Relaxed structures from a DFT study of an O vacancy near the interface of amorphous SiO2 on amorphous InGaZnO4

They can include metastable forms and reference structures, such as a clean host or a free molecule. Learned potentials proposed many of the starting structures, and made any amorphous part.

A reaction's end (FGa20HIn20O149Si35Zn20), relaxed in r2SCAN:
246
Lattice="11 0 0 0 11 0 0 0 26.3236" pbc="T T T"
O 6.858 4.512 0.037
O 4.718 10.246 0.035
O 7.578 9.925 0.149
Si 9.273 10.033 0.101
O 9.704 0.516 0.4
O 6.665 1.857 0.389
O 4.594 3.735 0.514
O 1.505 7.448 0.516
Zn 8.792 2.114 0.62
Zn 0.4 5.758 0.599
Ga 6.244 0.119 0.716
O 2.165 2.463 0.731
O 2.069 10.389 0.811
In 5.354 5.774 0.898
O 9.49 6.035 0.967
O 6.553 7.474 1.16
O 9.948 9.02 1.201
In 8.551 7.558 1.89
Ga 0.903 8.694 1.902
Zn 2.982 3.849 1.967
In 1.891 0.972 2.201
O 9.029 3.209 2.184
O 1.041 4.705 2.191
O 6.047 10.755 2.483
O 4.291 5.373 2.669
Zn 4.628 9.338 2.712
O 2.716 8.427 2.826
Ga 10.675 3.583 2.866
O 10.967 7.446 3.083
O 0.73 10.215 3.143
O 5.992 2.827 3.16
O 0.431 1.983 3.314
O 3.508 10.903 3.318
O 3.127 2.516 3.444
Zn 7.849 2.475 3.49
Zn 3.664 6.963 3.744
O 8.146 8.532 3.679
Ga 5.557 4.5 3.778
O 7.018 5.62 3.91
Zn 0.804 5.881 3.904
Zn 7.4 10.279 3.869
In 5.024 1.187 4.002
Ga 2.249 9.809 4.146
O 8.552 0.814 4.244
O 5.131 8.19 4.274
O 10.361 4.503 4.504
In 10.641 0.592 4.665
In 9.961 8.16 4.771
O 2.419 6.115 4.937
Zn 6.83 7.391 4.891
Ga 2.557 2.2 5.178
O 6.152 10.871 5.277
O 1.75 0.549 5.395
O 4.772 4.575 5.446
In 8.405 4.934 5.378
O 7.295 3.144 5.571
O 2.662 8.997 5.709
O 10.576 9.817 5.76
O 4.261 1.879 5.913
O 8.598 6.95 5.854
Zn 5.026 9.3 5.977
O 0.197 6.992 6.098
O 10.115 1.847 6.319
O 1.87 3.55 6.285
Zn 10.871 3.643 6.34
Ga 3.165 4.974 6.29
In 7.931 1.234 6.364
Ga 1.898 7.516 6.516
Ga 5.646 3.507 6.732
O 6.225 7.939 6.95
O 9.454 4.769 7.29
In 2.004 10.481 7.253
O 3.029 6.386 7.446
Ga 10.012 6.619 7.504
O 8.188 10.499 7.472
O 6.142 1.828 7.609
O 6.604 4.913 7.649
Zn 10.055 9.807 7.633
O 4.253 10.143 7.581
Ga 4.511 0.965 7.659
O 4.011 3.895 7.895
Ga 7.527 8.831 7.889
O 2.748 1.26 8.2
O 1.575 8.614 8.174
O 9.221 8.112 8.29
Zn 10.363 1.651 8.355
Ga 2.393 3.031 8.44
Zn 5.682 6.607 8.369
O 8.496 2.23 8.458
O 0.32 10.984 8.47
Ga 7.977 4.042 8.598
O 0.558 3.246 8.754
O 0.377 6.152 8.771
Ga 6.826 1.484 9.408
In 2.296 6.969 9.402
O 4.364 7.638 9.486
O 6.858 9.11 9.601
O 5.04 0.726 9.691
Ga 10.793 4.68 9.669
In 4.774 9.62 9.748
Zn 4.836 4.103 9.828
O 6.628 3.318 9.918
O 8.957 4.911 9.93
Zn 0.936 9.667 9.991
O 3.124 3.047 10.239
O 6.319 6.143 10.415
O 3.506 5.565 10.574
O 2.856 10.136 10.751
O 7.684 0.723 10.851
In 8.384 9.664 10.883
O 10.337 10.354 10.892
In 3.163 1.143 10.979
O 1.4 8.024 11.089
Ga 7.959 5.881 11.216
O 0.548 5.001 11.331
Ga 4.805 6.749 11.302
O 9.791 2.536 11.434
Zn 2.373 4.287 11.525
O 9.004 7.329 11.673
In 7.756 2.693 11.794
Ga 10.6 0.919 11.862
O 1.297 1.62 11.981
O 4.795 8.526 12.018
O 5.731 2.547 12.346
In 0.161 6.952 12.37
Zn 10.572 3.88 12.619
O 7.645 4.674 12.579
In 2.725 8.964 12.725
O 7.613 9.511 12.811
O 3.629 1.144 13.061
O 4.609 5.749 13.058
O 2.225 6.897 13.384
O 9.96 0.091 13.463
Si 5.138 1.568 13.53
O 2.489 4.198 13.456
Ga 5.801 9.225 13.496
O 5.963 0.166 13.639
Zn 8.549 7.943 13.556
Zn 7.941 0.246 13.698
O 10.261 5.547 13.657
O 10.433 8.432 13.765
O 1.403 10.185 13.78
In 6 4.253 13.899
Si 3.159 5.654 13.878
In 1.923 2.073 13.993
O 8.234 2.138 14.006
O 10.873 2.735 14.148
Si 10.874 9.931 14.209
O 6.695 7.8 14.403
O 4.138 9.229 14.481
O 5.135 2.561 14.781
Si 9.476 2.599 14.972
Si 9.784 5.495 15.202
O 8.693 6.695 15.444
O 9.084 4.078 15.521
O 6.386 5.349 15.532
O 3.481 5.675 15.463
Si 7.039 6.777 15.632
O 10.449 10.123 15.79
O 2.067 2.03 15.982
Si 4.119 9.71 16.044
O 0.07 5.687 16.143
O 9.729 1.636 16.241
O 5.451 10.604 16.262
O 2.796 10.538 16.418
O 7.961 10.789 16.544
Si 9.552 0.105 16.717
O 4.472 3.763 17.037
Si 3.66 5.135 16.984
Si 2.513 0.992 17.098
O 6.682 7.452 17.056
O 4.246 8.487 17.076
Si 6.55 0.206 17.264
O 6.366 1.81 17.415
O 2.164 4.929 17.587
Si 0.667 5.529 17.622
O 3.843 1.407 17.93
Si 4.993 2.538 17.918
O 4.489 6.14 17.95
Si 5.28 7.537 17.872
O 1.383 0.83 18.243
O 0.711 7.032 18.237
O 9.934 10.979 18.284
O 10.713 4.603 18.552
O 6.451 10.565 18.748
Si 0.068 0.766 19.135
O 5.717 8.113 19.332
O 5.26 3.065 19.43
O 10.531 2.209 19.597
O 2.672 8.213 19.603
Si 1.279 7.392 19.69
Si 5.876 9.629 19.924
Si 10.648 3.78 19.961
O 4.377 10.016 20.431
O 0.389 0.003 20.539
O 2.901 3.733 20.457
O 1.576 6.059 20.531
O 0.217 8.347 20.469
Si 4.507 3.754 20.666
O 9.277 4.201 20.775
O 4.942 5.316 20.812
Si 3.368 8.858 20.923
Si 1.595 4.508 21.045
O 6.781 9.764 21.248
Si 0.626 9.627 21.37
H 1.166 1.195 21.598
O 4.07 7.687 21.797
O 2.184 9.534 21.796
O 4.908 2.974 22.024
F 1.618 1.818 22.135
Si 4.9 6.33 22.062
Si 8.839 3.943 22.31
O 7.513 3.038 22.439
O 6.433 6.736 22.369
O 1.76 4.688 22.657
O 10.775 9.698 22.712
Si 6.749 10.342 22.782
O 6.088 0.819 22.87
O 8.794 7.978 22.856
Si 6.095 2.423 22.961
O 10.145 3.326 23.037
O 8.544 5.352 23.133
O 8.323 10.566 23.147
Si 7.764 6.804 23.242
O 4.242 5.512 23.32
Si 9.383 9.39 23.432
O 6.056 9.31 23.793
Si 2.78 5.008 23.858
O 5.8 2.905 24.486
Si 10.518 3.35 24.624
O 2.86 3.642 24.747
O 2.251 6.303 24.705
O 7.452 6.872 24.84
O 0.654 2.248 24.916
O 9.671 9.327 25.012
O 2.954 0.872 25.122
O 2.777 9.04 25.062
O 10.863 4.841 25.212
O 9.057 3.112 25.328
Si 2.195 2.309 25.431
In 8.662 5.223 25.621
In 6.099 8.433 25.623
Si 2.684 7.523 25.683
Si 3.108 10.424 25.887
Si 5.919 3.19 26.074
O 4.244 7.221 26.137

A reaction's end (FGa20HIn20O149Si35Zn20), relaxed in r2SCAN:
246
Lattice="11 0 0 0 11 0 0 0 26.3236" pbc="T T T"
O 6.947 4.578 0.035
O 4.418 7.459 0.113
Si 9.334 10.149 0.123
O 4.761 10.382 0.099
O 7.644 10.035 0.196
O 6.725 1.951 0.432
O 9.774 0.612 0.5
O 4.666 3.868 0.507
Zn 0.563 5.79 0.519
O 1.587 7.543 0.587
Ga 6.288 0.214 0.743
Zn 8.832 2.198 0.689
O 2.263 2.558 0.69
O 2.11 10.494 0.807
In 5.514 5.852 0.991
O 9.681 6.03 1.003
O 6.864 7.436 1.117
O 10.05 9.086 1.15
Ga 0.935 8.796 1.917
Zn 3.049 3.94 1.961
In 8.803 7.572 1.965
In 1.926 1.078 2.181
O 9.049 3.304 2.241
O 1.112 4.776 2.186
O 6.081 10.82 2.505
O 4.349 5.45 2.691
Zn 4.615 9.432 2.678
Ga 10.716 3.68 2.866
O 2.718 8.518 2.854
O 10.941 7.543 3.107
O 0.749 10.31 3.145
O 6.021 2.884 3.162
O 0.469 2.071 3.309
O 3.529 10.989 3.317
O 3.168 2.594 3.431
Zn 7.879 2.534 3.53
Zn 3.686 7.044 3.742
O 8.201 8.577 3.697
Ga 5.582 4.543 3.808
O 7.045 5.662 3.925
Zn 0.824 5.969 3.886
Zn 7.427 10.311 3.866
In 5.069 1.238 4.006
O 8.578 0.851 4.242
O 5.165 8.265 4.229
Ga 2.265 9.914 4.163
O 10.396 4.595 4.504
In 10.667 0.659 4.649
In 9.977 8.236 4.849
O 2.438 6.185 4.924
Zn 6.855 7.439 4.868
Ga 2.595 2.258 5.161
O 6.186 10.917 5.285
O 1.784 0.609 5.386
In 8.425 4.975 5.397
O 4.792 4.625 5.463
O 7.315 3.177 5.572
O 2.67 9.052 5.705
O 10.615 9.902 5.798
O 4.295 1.934 5.913
O 8.614 6.991 5.885
Zn 5.052 9.339 5.955
O 0.217 7.037 6.118
O 10.136 1.913 6.294
O 1.898 3.6 6.261
Zn 10.907 3.703 6.319
Ga 3.174 5.023 6.274
In 7.948 1.256 6.362
Ga 1.92 7.569 6.514
Ga 5.646 3.524 6.74
O 6.224 7.95 6.921
In 2.014 10.523 7.247
O 9.48 4.792 7.293
O 3.038 6.423 7.437
Ga 10.024 6.649 7.52
O 8.174 10.515 7.479
O 6.166 1.848 7.614
O 4.267 10.16 7.56
Ga 4.543 0.976 7.66
O 6.623 4.921 7.655
Zn 10.051 9.872 7.676
O 4.033 3.942 7.908
Ga 7.531 8.831 7.872
O 2.784 1.292 8.195
O 1.597 8.647 8.179
Zn 10.403 1.701 8.317
Zn 5.663 6.608 8.343
O 9.236 8.151 8.296
O 8.523 2.22 8.444
O 0.354 0.041 8.457
Ga 2.437 3.064 8.456
Ga 7.982 4.024 8.596
O 0.599 3.279 8.736
O 0.37 6.178 8.793
Ga 6.862 1.447 9.411
In 2.295 6.974 9.397
O 4.37 7.621 9.48
O 6.847 9.056 9.585
O 5.071 0.701 9.675
Ga 10.785 4.681 9.655
In 4.772 9.603 9.723
Zn 4.882 4.128 9.849
O 6.657 3.281 9.922
O 8.949 4.909 9.917
Zn 0.957 9.646 9.965
O 3.176 3.042 10.248
O 6.244 6.041 10.425
O 3.454 5.569 10.576
O 2.86 10.113 10.715
O 10.314 10.306 10.781
O 7.707 0.67 10.862
In 3.164 1.12 10.939
In 8.382 9.563 10.882
O 1.396 8.005 11.09
Ga 7.907 5.823 11.206
O 0.54 4.955 11.319
Ga 4.758 6.719 11.32
O 9.777 2.531 11.379
Zn 2.373 4.254 11.525
O 8.946 7.279 11.633
Ga 10.565 0.889 11.731
In 7.748 2.661 11.802
O 1.271 1.577 11.907
O 4.739 8.479 12.041
O 5.713 2.472 12.335
In 0.145 6.879 12.324
Zn 10.597 3.807 12.614
O 7.601 4.636 12.584
In 2.68 8.922 12.728
O 7.559 9.432 12.797
O 3.6 1.074 13.026
O 4.548 5.685 13.066
O 9.906 0.05 13.304
O 2.174 6.843 13.385
Si 5.101 1.502 13.521
O 2.429 4.136 13.452
Zn 8.499 7.861 13.533
Ga 5.737 9.169 13.524
O 5.918 0.095 13.637
Zn 7.894 0.201 13.584
O 10.253 5.475 13.636
O 10.398 8.383 13.614
O 1.343 10.178 13.742
In 1.877 1.953 13.95
In 5.936 4.186 13.878
Si 3.094 5.591 13.886
O 8.202 2.081 13.978
O 10.845 2.633 14.135
Si 10.793 9.886 14.065
O 6.61 7.716 14.372
O 4.049 9.174 14.518
O 5.091 2.496 14.768
Si 9.445 2.512 14.959
Si 9.753 5.437 15.173
O 8.63 6.624 15.354
O 9.097 4.002 15.514
O 6.347 5.255 15.521
O 3.402 5.612 15.475
Si 6.977 6.693 15.59
O 10.239 9.992 15.598
O 2.126 1.967 15.924
O 0 5.731 16.146
Si 4.015 9.653 16.087
O 9.653 1.496 16.198
O 5.307 10.604 16.259
O 2.69 10.459 16.521
O 7.813 10.722 16.526
Si 9.42 10.946 16.608
Si 3.556 5.072 16.999
O 6.633 7.365 17.015
Si 2.434 0.965 17.117
O 4.358 3.694 17.056
O 4.21 8.438 17.129
Si 6.424 0.152 17.27
O 6.258 1.752 17.454
O 2.054 4.899 17.601
Si 0.516 5.393 17.631
O 4.431 6.061 17.946
Si 5.253 7.441 17.864
O 3.724 1.388 18.029
Si 4.901 2.5 17.967
O 9.922 10.596 18.093
O 1.192 0.933 18.151
O 10.516 4.295 18.297
O 0.437 6.768 18.491
O 6.292 10.472 18.737
Si 10.891 0.534 18.985
O 9.976 1.835 19.319
O 5.753 7.966 19.324
O 5.27 3.098 19.442
Si 10.38 3.37 19.621
Si 5.719 9.502 19.888
Si 0.967 7.012 19.987
O 2.51 7.529 19.977
H 0.734 3.223 20.125
O 4.136 9.69 20.215
O 0.347 10.763 20.316
O 3.033 4.015 20.427
Si 4.621 3.837 20.706
O 9.291 3.978 20.679
O 0.852 5.562 20.745
O 0.086 8.153 20.718
O 5.187 5.327 21.005
Si 3.27 8.56 20.987
O 6.513 9.772 21.263
Si 1.876 4.509 21.427
Si 0.587 9.569 21.358
O 2.136 9.385 21.785
O 4.178 7.654 21.977
O 4.869 2.981 22.062
F 1.367 3.202 22.152
Si 8.854 3.908 22.234
Si 5.152 6.39 22.22
O 6.65 6.961 22.32
O 7.477 3.082 22.424
O 2.458 5.36 22.659
O 10.809 9.924 22.706
Si 6.684 10.353 22.778
O 6.055 0.842 22.908
O 8.664 5.392 22.917
O 9.017 8.042 22.865
Si 6.088 2.446 22.984
O 8.282 10.575 23.002
O 10.075 3.279 23.069
Si 7.989 6.852 23.174
Si 9.43 9.524 23.397
O 4.756 5.64 23.651
O 6.085 9.358 23.884
Si 3.232 5.152 24.045
O 5.844 2.929 24.516
Si 10.575 3.417 24.606
O 3.018 3.659 24.647
O 7.668 6.888 24.777
O 0.756 2.352 24.871
O 9.675 9.538 24.985
O 3.012 0.929 25.087
O 10.953 4.94 25.1
O 2.615 6.261 25.055
O 2.895 9.088 25.132
Si 2.294 2.383 25.392
O 9.176 3.204 25.428
In 8.769 5.298 25.675
In 6.331 8.452 25.666
Si 2.873 7.634 25.883
Si 3.183 10.514 25.907
Si 5.987 3.274 26.088

A reaction's end (FGa20HIn20O149Si35Zn20), relaxed in r2SCAN:
246
Lattice="11 0 0 0 11 0 0 0 26.3236" pbc="T T T"
O 6.874 4.499 0.041
O 4.73 10.224 0.049
Si 9.275 10.018 0.103
O 7.582 9.913 0.163
O 9.714 0.504 0.373
O 6.681 1.842 0.395
O 4.611 3.719 0.518
O 1.512 7.442 0.517
Zn 8.808 2.103 0.616
Zn 0.404 5.754 0.605
Ga 6.253 0.107 0.728
O 2.17 2.461 0.735
O 2.076 10.378 0.822
In 5.361 5.76 0.893
O 9.493 6.036 0.953
O 6.559 7.46 1.153
O 9.954 9.018 1.212
In 8.554 7.55 1.89
Ga 0.908 8.688 1.906
Zn 2.984 3.846 1.973
In 1.895 0.969 2.206
O 9.034 3.2 2.18
O 1.042 4.702 2.196
O 6.05 10.751 2.494
O 4.294 5.367 2.665
Zn 4.63 9.335 2.72
O 2.718 8.423 2.831
Ga 10.677 3.579 2.868
O 10.968 7.438 3.083
O 0.732 10.21 3.147
O 5.993 2.822 3.161
O 0.43 1.977 3.312
O 3.51 10.9 3.323
O 3.126 2.513 3.448
Zn 7.851 2.47 3.486
Zn 3.667 6.957 3.744
O 8.146 8.526 3.677
Ga 5.559 4.496 3.778
O 7.019 5.617 3.909
Zn 0.803 5.876 3.912
Zn 7.403 10.273 3.878
In 5.027 1.184 4.01
Ga 2.25 9.806 4.15
O 8.553 0.811 4.245
O 5.133 8.185 4.278
O 10.359 4.498 4.506
In 10.642 0.59 4.669
In 9.961 8.157 4.769
O 2.422 6.112 4.937
Zn 6.832 7.388 4.894
Ga 2.558 2.198 5.184
O 6.154 10.868 5.284
O 1.75 0.547 5.399
O 4.772 4.572 5.444
In 8.403 4.93 5.38
O 7.294 3.141 5.57
O 2.666 8.997 5.712
O 10.572 9.814 5.759
O 4.261 1.878 5.917
O 8.6 6.947 5.852
Zn 5.026 9.298 5.984
O 0.199 6.989 6.093
O 10.115 1.846 6.32
O 1.87 3.55 6.287
Zn 10.871 3.641 6.345
Ga 3.168 4.974 6.293
In 7.932 1.234 6.368
Ga 1.898 7.516 6.517
Ga 5.647 3.508 6.734
O 6.227 7.941 6.954
O 9.454 4.768 7.289
In 2.007 10.482 7.257
O 3.031 6.388 7.446
Ga 10.011 6.618 7.5
O 8.189 10.502 7.478
O 6.142 1.829 7.611
O 6.605 4.917 7.644
Zn 10.056 9.805 7.634
O 4.252 10.145 7.586
Ga 4.51 0.967 7.666
O 4.012 3.898 7.896
Ga 7.526 8.834 7.898
O 2.746 1.264 8.202
O 1.57 8.615 8.17
O 9.221 8.111 8.287
Zn 10.36 1.651 8.358
Ga 2.391 3.035 8.441
Zn 5.679 6.61 8.37
O 8.495 2.234 8.459
O 0.32 10.985 8.468
Ga 7.975 4.046 8.598
O 0.555 3.249 8.753
O 0.378 6.152 8.766
Ga 6.824 1.49 9.409
In 2.292 6.974 9.402
O 4.359 7.644 9.487
O 6.858 9.115 9.609
O 5.037 0.731 9.694
Ga 10.788 4.683 9.668
Zn 4.833 4.109 9.833
In 4.773 9.625 9.757
O 6.625 3.325 9.917
O 8.953 4.925 9.925
Zn 0.931 9.677 9.993
O 3.121 3.055 10.239
O 6.31 6.144 10.412
O 3.499 5.572 10.576
O 2.85 10.145 10.751
O 7.679 0.733 10.854
In 8.379 9.678 10.895
O 10.33 10.37 10.886
In 3.155 1.152 10.983
O 1.394 8.033 11.085
Ga 7.952 5.891 11.212
O 0.543 5.013 11.329
Ga 4.798 6.756 11.302
O 9.784 2.555 11.425
Zn 2.366 4.291 11.528
O 8.995 7.339 11.674
In 7.748 2.701 11.796
Ga 10.591 0.938 11.855
O 1.289 1.636 11.979
O 4.79 8.537 12.014
O 5.721 2.558 12.344
In 0.154 6.964 12.365
Zn 10.563 3.898 12.614
O 7.643 4.685 12.578
In 2.717 8.973 12.723
O 7.606 9.525 12.822
O 3.618 1.155 13.066
O 4.605 5.758 13.057
O 2.22 6.905 13.38
O 9.948 0.109 13.452
Si 5.128 1.58 13.53
O 2.485 4.205 13.458
Ga 5.791 9.236 13.497
O 5.952 0.177 13.641
Zn 8.541 7.951 13.558
Zn 7.93 0.257 13.724
O 10.271 5.564 13.667
O 10.427 8.448 13.752
O 1.393 10.203 13.768
In 5.997 4.263 13.898
Si 3.154 5.662 13.876
In 1.91 2.078 13.999
O 8.222 2.159 13.998
O 10.864 2.754 14.14
Si 10.865 9.947 14.194
O 6.676 7.806 14.398
O 4.123 9.233 14.479
O 5.128 2.573 14.78
Si 9.465 2.623 14.962
Si 9.78 5.517 15.207
O 8.683 6.715 15.433
O 9.079 4.1 15.517
O 6.381 5.357 15.535
O 3.477 5.686 15.46
Si 7.029 6.788 15.627
O 10.435 10.139 15.773
O 2.034 2.02 15.99
Si 4.098 9.711 16.043
O 9.716 1.656 16.224
O 0.049 5.719 16.171
O 5.428 10.606 16.259
O 2.775 10.532 16.422
O 7.938 10.811 16.484
Si 9.531 0.125 16.688
O 4.454 3.763 17.032
Si 3.654 5.141 16.979
Si 2.481 0.983 17.11
O 6.676 7.464 17.052
O 4.233 8.487 17.076
Si 6.54 0.21 17.243
O 6.343 1.809 17.408
O 2.159 4.942 17.584
Si 0.659 5.533 17.642
O 3.817 1.41 17.933
Si 4.971 2.536 17.914
O 4.489 6.142 17.946
Si 5.274 7.541 17.867
O 9.882 -0.001 18.251
O 1.356 0.802 18.256
O 0.699 7.021 18.294
O 10.724 4.579 18.561
O 6.473 10.555 18.726
Si 0.03 0.731 19.14
O 5.709 8.116 19.33
O 5.256 3.069 19.421
O 10.521 2.183 19.613
O 2.668 8.234 19.62
Si 1.313 7.352 19.736
Si 5.897 9.632 19.911
Si 10.656 3.749 19.965
O 4.401 10.037 20.425
O 2.899 3.634 20.497
O 1.691 6 20.511
O 0.257 10.873 20.476
O 0.274 8.231 20.616
Si 4.507 3.739 20.671
O 9.294 4.197 20.78
O 4.878 5.323 20.798
Si 3.381 8.891 20.919
Si 1.615 4.465 21.048
O 6.799 9.759 21.237
Si 0.611 9.615 21.388
O 4.06 7.715 21.808
O 2.209 9.652 21.77
O 4.965 2.992 22.025
Si 4.88 6.338 22.05
H 2.472 0.444 22.218
Si 8.864 3.931 22.315
O 6.426 6.717 22.344
F 2.313 1.356 22.352
O 7.558 3.003 22.454
O 1.761 4.643 22.664
O 8.791 7.963 22.847
O 10.811 9.669 22.766
Si 6.771 10.331 22.774
O 6.103 0.805 22.864
Si 6.129 2.411 22.966
O 10.178 3.328 23.037
O 8.543 5.339 23.131
O 8.345 10.549 23.142
Si 7.755 6.79 23.226
O 4.234 5.521 23.314
Si 9.394 9.365 23.44
O 6.071 9.3 23.785
Si 2.781 5.001 23.86
O 5.825 2.889 24.49
Si 10.542 3.342 24.626
O 2.244 6.303 24.693
O 2.882 3.645 24.762
O 7.437 6.853 24.824
O 0.684 2.24 24.9
O 9.65 9.282 25.024
O 2.785 9.036 25.067
O 2.984 0.864 25.151
O 10.881 4.832 25.218
O 9.078 3.102 25.325
Si 2.218 2.304 25.435
In 8.67 5.216 25.608
In 6.108 8.422 25.619
Si 2.688 7.514 25.68
Si 3.121 10.412 25.906
Si 5.936 3.176 26.078
O 4.247 7.205 26.129

A reaction's end (FGa20HIn20O149Si35Zn20), relaxed in r2SCAN:
246
Lattice="11 0 0 0 11 0 0 0 26.3236" pbc="T T T"
O 4.794 10.376 0.001
O 6.918 4.566 0.056
O 4.352 7.421 0.056
Si 9.319 10.084 0.066
O 7.629 10.004 0.164
O 9.788 0.57 0.275
O 6.755 1.927 0.465
Zn 8.883 2.162 0.572
O 4.666 3.807 0.581
Zn 0.497 5.834 0.556
O 1.537 7.584 0.614
Ga 6.295 0.188 0.733
O 2.203 2.567 0.716
O 2.177 10.518 0.835
In 5.461 5.843 0.974
O 9.601 6.059 1
O 6.792 7.446 1.086
O 10.003 9.112 1.2
Zn 3.023 3.938 1.976
In 8.72 7.592 1.96
Ga 0.892 8.779 1.966
In 1.946 1.074 2.205
O 9.082 3.232 2.161
O 1.083 4.787 2.19
O 6.055 10.788 2.492
O 4.326 5.45 2.699
Zn 4.599 9.415 2.726
Ga 10.712 3.656 2.851
O 2.702 8.509 2.883
O 10.916 7.528 3.125
O 0.744 10.309 3.15
O 6.019 2.874 3.166
O 0.48 2.064 3.331
O 3.168 2.588 3.445
O 3.527 10.979 3.365
Zn 7.88 2.514 3.45
O 8.161 8.563 3.712
Ga 5.565 4.534 3.805
Zn 3.661 7.03 3.764
O 7.03 5.65 3.922
Zn 0.794 5.951 3.907
Zn 7.413 10.308 3.859
In 5.068 1.238 4.022
O 8.566 0.85 4.216
Ga 2.248 9.907 4.188
O 5.145 8.245 4.264
O 10.362 4.564 4.489
In 10.652 0.648 4.649
O 2.414 6.163 4.938
Zn 6.833 7.415 4.892
In 9.943 8.213 4.858
Ga 2.579 2.24 5.171
O 6.186 10.911 5.287
O 1.764 0.592 5.404
In 8.402 4.949 5.399
O 4.776 4.611 5.464
O 7.289 3.161 5.577
O 2.643 9.036 5.726
O 10.577 9.889 5.788
O 4.278 1.918 5.925
O 8.591 6.964 5.892
Zn 5.05 9.331 5.973
O 0.196 7.02 6.125
O 10.117 1.895 6.292
O 1.879 3.583 6.266
Zn 10.89 3.684 6.309
Ga 3.159 5.003 6.285
In 7.932 1.244 6.35
Ga 1.899 7.548 6.527
Ga 5.635 3.51 6.741
O 6.218 7.941 6.94
O 9.472 4.772 7.291
In 2.008 10.505 7.265
O 3.025 6.407 7.445
Ga 10.011 6.626 7.529
O 8.156 10.51 7.488
O 6.152 1.833 7.615
O 4.26 10.147 7.57
Ga 4.53 0.965 7.675
O 6.611 4.908 7.659
Zn 10.036 9.864 7.672
O 4.019 3.927 7.914
Ga 7.525 8.82 7.888
O 2.772 1.276 8.211
O 1.585 8.63 8.197
Zn 10.391 1.687 8.317
Zn 5.658 6.589 8.349
O 9.232 8.139 8.294
O 8.513 2.21 8.438
O 0.339 0.025 8.459
Ga 2.427 3.048 8.472
Ga 7.973 4.01 8.598
O 0.59 3.257 8.752
O 0.365 6.158 8.798
Ga 6.859 1.433 9.397
In 2.293 6.955 9.407
O 4.37 7.602 9.488
O 6.849 9.038 9.605
O 5.063 0.686 9.682
Ga 10.779 4.664 9.663
In 4.775 9.585 9.735
O 6.653 3.265 9.925
Zn 4.877 4.106 9.863
O 8.945 4.898 9.913
Zn 0.946 9.624 9.974
O 3.171 3.029 10.26
O 6.244 6.013 10.436
O 3.448 5.555 10.595
O 2.864 10.097 10.73
O 7.698 0.656 10.845
O 10.315 10.3 10.794
In 8.377 9.573 10.9
In 3.165 1.107 10.957
O 1.396 7.986 11.096
Ga 7.907 5.797 11.214
O 0.528 4.942 11.333
Ga 4.763 6.699 11.326
O 9.765 2.521 11.376
Zn 2.362 4.237 11.541
Ga 10.567 0.888 11.739
O 8.946 7.244 11.657
In 7.734 2.62 11.806
O 1.272 1.571 11.912
O 4.762 8.461 12.042
O 5.704 2.477 12.341
In 0.155 6.857 12.341
Zn 10.537 3.824 12.613
O 7.634 4.604 12.598
In 2.692 8.909 12.719
O 7.572 9.426 12.818
O 3.595 1.087 13.049
O 4.579 5.675 13.077
O 9.908 0.044 13.31
O 2.198 6.832 13.387
Si 5.104 1.503 13.529
O 2.455 4.129 13.469
Zn 8.506 7.839 13.545
Ga 5.755 9.159 13.523
O 5.918 0.092 13.631
O 10.4 8.366 13.595
Zn 7.894 0.171 13.683
O 10.293 5.47 13.705
O 1.347 10.155 13.726
In 5.973 4.183 13.909
Si 3.123 5.586 13.893
In 1.868 1.97 13.956
O 8.2 2.065 13.985
Si 10.798 9.867 14.045
O 10.838 2.648 14.11
O 6.652 7.742 14.434
O 4.066 9.197 14.491
O 5.122 2.489 14.783
Si 9.454 2.495 14.95
Si 9.767 5.398 15.233
O 8.664 6.604 15.417
O 9.077 3.967 15.534
O 6.353 5.279 15.546
O 3.429 5.623 15.482
Si 7.013 6.704 15.645
O 10.227 9.94 15.573
O 1.994 1.919 15.944
Si 4.016 9.665 16.06
O 9.72 1.46 16.159
O 10.989 5.591 16.26
O 5.274 10.652 16.284
O 7.785 10.812 16.357
O 2.662 10.421 16.485
Si 9.404 10.921 16.546
O 4.402 3.698 17.045
Si 3.625 5.088 17.001
O 4.258 8.425 17.049
Si 2.346 0.902 17.113
O 6.686 7.368 17.082
Si 6.445 0.195 17.231
O 6.205 1.767 17.529
O 2.146 4.876 17.637
Si 0.621 5.374 17.718
Si 5.273 7.485 17.876
O 3.633 1.374 17.992
Si 4.81 2.48 17.995
O 4.469 6.093 17.957
O 9.817 10.516 18.044
O 1.127 0.767 18.173
O 0.587 6.838 18.418
O 10.768 4.301 18.592
O 6.527 10.46 18.671
Si 10.744 0.5 18.936
O 9.805 1.836 19.024
O 5.69 8.082 19.335
O 5.013 3.056 19.503
O 2.585 8.411 19.464
Si 10.288 3.218 19.682
Si 1.321 7.422 19.715
Si 5.891 9.615 19.883
O 4.396 10.103 20.299
O 0.024 10.864 20.384
F 0.516 2.638 20.524
O 2.015 6.236 20.548
O 9.148 3.84 20.65
O 0.246 8.252 20.601
O 2.793 3.777 20.808
Si 4.416 3.795 20.793
Si 3.325 9.008 20.797
O 4.875 5.358 20.863
H 0.268 4.723 21.092
O 6.751 9.782 21.235
Si 1.687 4.858 21.302
Si 0.56 9.677 21.326
O 2.155 9.749 21.641
O 4.037 7.831 21.69
Si 4.891 6.491 22.017
O 4.944 3.041 22.122
Si 8.831 3.887 22.238
O 6.436 6.894 22.251
O 7.551 2.969 22.558
O 10.814 9.752 22.74
O 8.533 5.391 22.804
O 8.833 8.014 22.787
Si 6.752 10.349 22.774
O 6.053 0.809 22.901
O 1.82 5.044 22.895
Si 6.106 2.413 23.037
O 10.181 3.421 22.998
Si 7.796 6.818 23.09
O 8.33 10.585 23.119
O 4.332 5.753 23.387
Si 9.401 9.413 23.403
O 6.095 9.304 23.801
Si 2.949 5.16 24.02
O 5.824 2.881 24.568
Si 10.578 3.498 24.572
O 3.035 3.706 24.744
O 7.506 6.819 24.704
O 0.761 2.434 24.836
O 2.447 6.307 25.049
O 9.638 9.303 24.996
O 2.994 0.963 25.097
O 10.887 5.005 25.144
O 2.851 9.113 25.128
O 9.145 3.229 25.325
Si 2.278 2.416 25.42
In 6.255 8.456 25.625
In 8.708 5.325 25.656
Si 2.797 7.656 25.875
Si 3.189 10.536 25.894
Si 5.981 3.24 26.136
